Relaxed surfaces of P5Sc4Zr (P63/mmc)

Miller indices refer to the conventional cell with roughly a = 3.7 Å, c = 30.8 Å. A slab's termination, or an adsorbate's site, needn't be the most stable one. Unless it was free, the lattice is the bulk crystal's, which may come from another functional.

A (1 1 -2 20) slab (90 P, 72 Sc and 18 Zr atoms), relaxed in PBEsol:
180
Lattice="6.4051 0 0 0 47.8907 0 0 0 24.4489" pbc="T T F"
P 4.211 13.482 7.443
P 6.218 18.312 7.358
P 1.883 23.141 7.382
P 2.194 37.427 7.443
P 0.187 42.258 7.358
P 4.522 47.086 7.382
P 2.413 3.951 7.454
P 2.276 8.63 7.536
P 3.992 27.897 7.454
P 4.129 32.575 7.536
Sc 5.14 15.944 7.643
Sc 0.761 20.767 7.601
Sc 1.265 39.89 7.643
Sc 5.645 44.713 7.601
Sc 3.554 1.582 7.732
Sc 3.167 11.149 7.731
Sc 2.851 25.527 7.732
Sc 3.238 35.095 7.731
Zr 1.387 6.323 7.855
Zr 5.018 30.268 7.855
P 5.634 2.507 8.635
P 5.517 7.105 8.645
P 3.066 16.828 8.588
P 5.111 21.664 8.566
P 0.771 26.452 8.635
P 0.888 31.05 8.645
P 3.339 40.773 8.588
P 1.294 45.609 8.566
P 1.061 11.988 8.654
Sc 4.218 19.198 8.714
P 5.344 35.934 8.654
Sc 2.187 43.144 8.714
Sc 0.102 0.045 8.788
Sc 2.191 14.371 8.78
Sc 6.303 23.991 8.788
Sc 4.214 38.316 8.78
Zr 4.402 4.786 8.947
Sc 0.203 9.547 8.868
Zr 2.003 28.732 8.947
Sc 6.202 33.493 8.868
Sc 0.938 17.812 9.704
P 1.994 20.196 9.717
Sc 3.006 22.605 9.736
Sc 5.467 41.758 9.704
P 4.411 44.141 9.717
Sc 3.399 46.551 9.736
P 2.293 1.012 9.826
Sc 5.34 12.998 9.799
P 6.37 15.38 9.782
P 4.113 24.958 9.826
Sc 1.065 36.943 9.799
P 0.035 39.326 9.782
Zr 1.284 3.429 9.925
Sc 3.379 8.2 9.944
P 4.39 10.56 9.859
Zr 5.121 27.375 9.925
Sc 3.027 32.145 9.944
P 2.015 34.505 9.859
P 2.329 5.841 10.102
P 4.077 29.786 10.102
Sc 4.162 16.373 10.978
P 5.211 18.758 10.989
Sc 6.223 21.176 10.95
P 0.909 23.536 11.036
Sc 2.243 40.319 10.978
P 1.194 42.704 10.989
Sc 0.182 45.121 10.95
P 5.496 47.481 11.036
Zr 4.424 2.01 11.08
P 1.183 9.138 11.15
Sc 2.148 11.561 11.073
P 3.181 13.949 11.073
Zr 1.981 25.955 11.08
P 5.222 33.084 11.15
Sc 4.257 35.506 11.073
P 3.224 37.894 11.073
P 5.535 4.37 11.215
Sc 0.114 6.757 11.168
P 0.87 28.315 11.215
Sc 6.291 30.703 11.168
P 2.009 17.323 12.122
Sc 3.023 19.731 12.077
P 4.087 22.101 12.11
P 4.396 41.268 12.122
Sc 3.382 43.676 12.077
P 2.318 46.047 12.11
Zr 1.259 0.551 12.224
P 0 12.523 12.224
Sc 0.995 14.929 12.177
Zr 5.146 24.496 12.224
P 0 36.469 12.224
Sc 5.411 38.875 12.177
P 2.318 2.945 12.339
P 4.396 7.724 12.327
Sc 5.411 10.118 12.272
P 4.087 26.891 12.339
P 2.009 31.669 12.327
Sc 0.995 34.063 12.272
Sc 3.382 5.316 12.372
Sc 3.023 29.261 12.372
P 0.87 20.677 13.234
P 5.535 44.622 13.234
P 5.222 15.908 13.299
Sc 6.291 18.289 13.281
P 1.183 39.854 13.299
Sc 0.114 42.235 13.281
P 5.496 1.511 13.413
P 3.224 11.098 13.376
Sc 4.257 13.486 13.376
Zr 1.981 23.037 13.369
P 0.909 25.456 13.413
P 3.181 35.043 13.376
Sc 2.148 37.432 13.376
Zr 4.424 46.983 13.369
Sc 0.182 3.871 13.499
P 1.194 6.288 13.46
Sc 2.243 8.674 13.471
Sc 6.223 27.816 13.499
P 5.211 30.234 13.46
Sc 4.162 32.619 13.471
P 4.077 19.206 14.347
P 2.329 43.151 14.347
Sc 3.027 16.847 14.505
Zr 5.121 21.617 14.524
Sc 3.379 40.792 14.505
Zr 1.284 45.563 14.524
P 2.293 0.089 14.622
Sc 1.065 12.049 14.649
P 2.015 14.487 14.59
P 4.113 24.034 14.622
Sc 5.34 35.994 14.649
P 4.39 38.432 14.59
Sc 3.399 2.442 14.713
P 4.411 4.851 14.731
Sc 5.467 7.235 14.745
P 0.035 9.666 14.667
Sc 3.006 26.387 14.713
P 1.994 28.796 14.731
Sc 0.938 31.18 14.745
P 6.37 33.612 14.667
Zr 2.003 20.26 15.502
Zr 4.402 44.206 15.502
Sc 6.202 15.499 15.581
Sc 0.203 39.445 15.581
Sc 0.102 1.056 15.66
Sc 2.187 5.848 15.734
Sc 4.214 10.676 15.669
Sc 6.303 25.001 15.66
Sc 4.218 29.794 15.734
Sc 2.191 34.621 15.669
P 5.344 13.058 15.795
P 0.888 17.942 15.804
P 0.771 22.54 15.814
P 1.061 37.004 15.795
P 5.517 41.887 15.804
P 5.634 46.485 15.814
P 1.294 3.383 15.882
P 3.339 8.219 15.861
P 5.111 27.328 15.882
P 3.066 32.164 15.861
Zr 5.018 18.724 16.594
Zr 1.387 42.669 16.594
Sc 3.238 13.897 16.718
Sc 2.851 23.465 16.717
Sc 3.167 37.843 16.718
Sc 3.554 47.41 16.717
Sc 5.645 4.279 16.848
Sc 1.265 9.102 16.806
Sc 0.761 28.225 16.848
Sc 5.14 33.048 16.806
P 4.129 16.417 16.913
P 2.276 40.362 16.913
P 2.194 11.565 17.006
P 3.992 21.095 16.995
P 4.211 35.51 17.006
P 2.413 45.041 16.995
P 4.522 1.906 17.067
P 0.187 6.735 17.091
P 1.883 25.851 17.067
P 6.218 30.68 17.091

A (10-12) slab (40 P, 32 Sc and 8 Zr atoms), relaxed in PBEsol:
80
Lattice="3.698 0 0 0 31.0971 0 0 0 31.714" pbc="T T F"
Zr 1.849 21.891 8.052
P 0 20.126 8.227
P 1.849 26.591 8.532
P 0 23.44 8.881
Sc 1.849 18.6 9.229
P 0 16.87 9.708
Sc 0 27.718 9.888
Sc 1.849 24.664 10.262
Sc 1.849 15.278 10.579
Zr 0 21.404 10.711
P 0 13.524 11.089
P 1.849 29.135 11.092
P 1.849 19.686 11.514
P 0 25.866 11.671
Sc 1.849 11.926 11.966
P 1.849 22.71 12.077
Sc 0 18.002 12.186
Sc 1.849 2.536 12.363
P 0 10.168 12.495
Sc 0 30.18 12.529
P 1.849 16.308 12.908
Sc 1.849 27.121 12.973
P 0 3.827 13.302
Sc 1.849 8.591 13.392
Sc 0 23.927 13.432
Sc 0 14.603 13.569
P 1.849 0.518 13.752
P 0 6.843 13.934
Zr 1.849 20.765 13.917
P 1.849 12.92 14.316
P 0 28.419 14.315
P 0 19.01 14.591
Zr 1.849 5.156 14.695
P 1.849 25.235 14.787
Sc 0 11.214 14.991
Sc 0 1.849 15.172
Sc 1.849 17.339 15.303
P 0 22.056 15.262
Sc 1.849 29.738 15.634
P 1.849 9.54 15.743
P 0 15.621 15.971
Sc 0 26.519 16.08
Sc 0 7.822 16.411
P 1.849 3.104 16.452
Sc 1.849 23.311 16.542
Sc 1.849 13.946 16.723
P 0 31.023 16.927
Zr 0 20.005 17.019
P 1.849 6.15 17.123
P 0 12.24 17.398
P 1.849 27.839 17.4
Zr 0 4.395 17.797
P 1.849 18.317 17.781
P 0 24.642 17.962
Sc 1.849 10.557 18.145
Sc 1.849 1.233 18.282
Sc 0 16.57 18.322
P 1.849 21.333 18.412
Sc 0 29.136 18.741
P 0 8.852 18.806
P 1.849 14.993 19.219
Sc 1.849 26.078 19.185
Sc 0 22.624 19.351
Sc 1.849 7.158 19.528
P 0 2.45 19.637
Sc 0 13.235 19.748
P 1.849 30.391 20.043
P 0 5.474 20.2
P 1.849 11.636 20.625
P 0 27.122 20.622
Zr 1.849 3.756 21.003
Sc 0 9.883 21.135
Sc 0 0.496 21.452
Sc 1.849 28.539 21.826
P 1.849 8.291 22.006
Sc 0 6.561 22.485
P 1.849 1.721 22.833
P 0 29.666 23.182
P 1.849 5.035 23.487
Zr 0 3.27 23.662

A (10-17) slab (40 P, 32 Sc and 8 Zr atoms), relaxed in PBEsol with the first 32 atoms held:
80
Lattice="3.698 0 0 1.849 37.7964 0 0 0 26.826" pbc="T T F"
Sc 1.849 26.53 11.591
P 3.698 32.098 11.715
Sc 1.849 37.665 11.838
P 1.849 24.058 12.421
Sc 3.698 29.605 12.53
P 1.849 35.177 12.657
Zr 1.849 2.959 12.789
P 3.698 4.843 12.851
Sc 1.849 6.682 12.88
P 3.698 8.538 12.921
Sc 1.849 10.39 12.96
P 3.698 12.25 13.004
Sc 1.849 14.109 13.048
P 3.698 15.962 13.087
Sc 1.849 17.817 13.128
P 3.698 19.657 13.157
Zr 1.849 21.541 13.219
P 3.698 27.12 13.351
Sc 1.849 32.691 13.478
P 1.849 0.442 13.586
Sc 3.698 24.631 14.169
P 1.849 30.198 14.293
Sc 3.698 35.766 14.417
P 3.698 22.159 15
Sc 1.849 27.706 15.109
P 3.698 33.277 15.235
Zr 3.698 1.06 15.367
P 1.849 2.944 15.429
Sc 3.698 4.783 15.458
P 1.849 6.638 15.499
Sc 3.698 8.491 15.538
P 1.849 10.35 15.582
P 3.698 0.804 7.472
Sc 1.849 36.348 8.507
P 1.848 33.844 9.048
Sc 1.849 1.501 9.087
P 3.698 25.695 9.801
P 1.849 6.67 10.097
Sc 1.849 31.504 10.132
P 3.698 36.983 10.117
P 1.848 10.428 10.234
P 1.849 14.145 10.336
Zr 3.698 4.964 10.407
Sc 3.698 8.639 10.39
P 1.849 17.846 10.408
Sc 3.698 12.315 10.469
P 1.849 21.543 10.451
Sc 3.698 16.004 10.551
Sc 3.698 19.684 10.636
Zr 3.698 23.438 10.734
P 3.699 2.396 10.832
P 1.848 29.066 10.761
Sc 3.698 34.525 10.874
Sc 3.698 12.201 15.635
P 1.849 14.056 15.656
Sc 3.698 15.901 15.675
P 1.849 17.742 15.669
Zr 3.698 19.637 15.802
P 1.849 25.228 15.918
Sc 3.698 30.641 15.895
P 1.849 36.404 16.085
Sc 1.849 22.749 16.757
P 3.698 28.335 16.956
Sc 1.849 34.101 17.026
Sc 3.698 25.813 17.486
P 1.849 20.236 17.612
Zr 3.698 37.032 17.809
Sc 1.849 2.932 17.946
Sc 1.849 6.604 18.031
Sc 1.849 10.291 18.118
P 3.698 1.083 18.165
P 3.698 4.765 18.178
Sc 1.849 13.968 18.185
Zr 1.849 17.642 18.15
P 3.698 8.463 18.253
P 3.698 12.179 18.354
P 3.698 15.939 18.449
P 3.698 23.457 18.567
P 3.698 34.742 18.707
Sc 3.698 21.077 19.031

A (10-13) slab (40 P, 32 Sc and 8 Zr atoms), relaxed in PBEsol with the first 43 atoms held:
80
Lattice="3.698 0 0 1.849 31.911 0 0 0 29.7608" pbc="T T F"
P 3.698 31.272 11.723
P 1.849 28.054 11.826
P 3.698 24.836 11.93
Sc 1.849 7.272 11.982
P 1.849 21.638 12.04
P 1.849 15.156 12.232
P 3.698 5.522 12.549
Sc 3.698 13.39 12.794
Zr 1.849 3.719 13.099
Sc 3.698 0.488 13.198
Sc 3.698 29.185 13.303
P 1.849 11.617 13.353
Sc 1.849 25.959 13.404
Sc 3.698 22.745 13.509
Zr 1.849 19.514 13.608
Sc 3.698 9.843 13.913
P 3.698 17.711 14.158
P 1.849 8.077 14.475
P 1.849 1.595 14.667
Sc 1.849 15.961 14.725
P 1.849 30.308 14.777
P 3.698 27.09 14.88
Sc 3.698 6.308 15.036
P 1.849 23.872 14.984
P 3.698 20.674 15.094
P 3.698 14.192 15.286
P 1.849 4.558 15.603
Sc 1.849 12.426 15.848
Zr 3.698 2.755 16.153
Sc 3.698 31.434 16.252
P 3.698 10.652 16.407
Sc 1.849 28.221 16.357
Sc 3.698 24.995 16.458
Sc 1.849 21.781 16.563
Zr 3.698 18.55 16.662
Sc 1.849 8.878 16.967
P 1.849 16.747 17.212
P 3.698 7.113 17.529
P 3.698 0.63 17.721
Sc 3.698 14.997 17.779
P 3.698 29.344 17.831
P 1.849 26.126 17.934
P 3.698 22.908 18.038
Zr 1.849 21.22 7.948
P 3.698 19.448 7.96
P 3.698 0.47 8.782
Sc 1.849 17.782 8.772
P 3.698 28.811 8.798
P 3.698 22.736 8.921
P 3.698 16.007 9.103
Sc 1.849 14.315 9.835
Sc 1.849 30.165 10.138
Sc 1.849 1.43 10.236
P 3.698 12.517 10.225
Zr 3.698 20.468 10.527
Sc 1.849 23.572 10.54
Sc 3.698 27.047 10.493
Sc 1.849 10.811 10.937
P 1.849 18.66 11.137
P 3.698 8.992 11.313
P 3.698 2.628 11.594
Sc 3.698 16.914 11.667
Sc 1.849 5.35 18.095
P 1.849 19.676 18.182
P 1.849 13.275 18.451
P 3.698 3.6 18.625
Sc 3.698 11.456 18.823
Zr 1.849 1.79 19.245
Sc 3.698 27.298 19.159
Sc 1.849 30.6 19.248
Sc 1.849 23.84 19.418
P 1.849 9.749 19.538
Sc 3.698 20.889 19.615
Sc 3.698 7.951 19.926
P 1.849 6.258 20.658
P 3.698 31.424 20.867
Sc 3.698 4.483 20.989
P 1.849 21.995 21.012
Zr 3.698 1.05 21.815
P 1.849 2.822 21.806
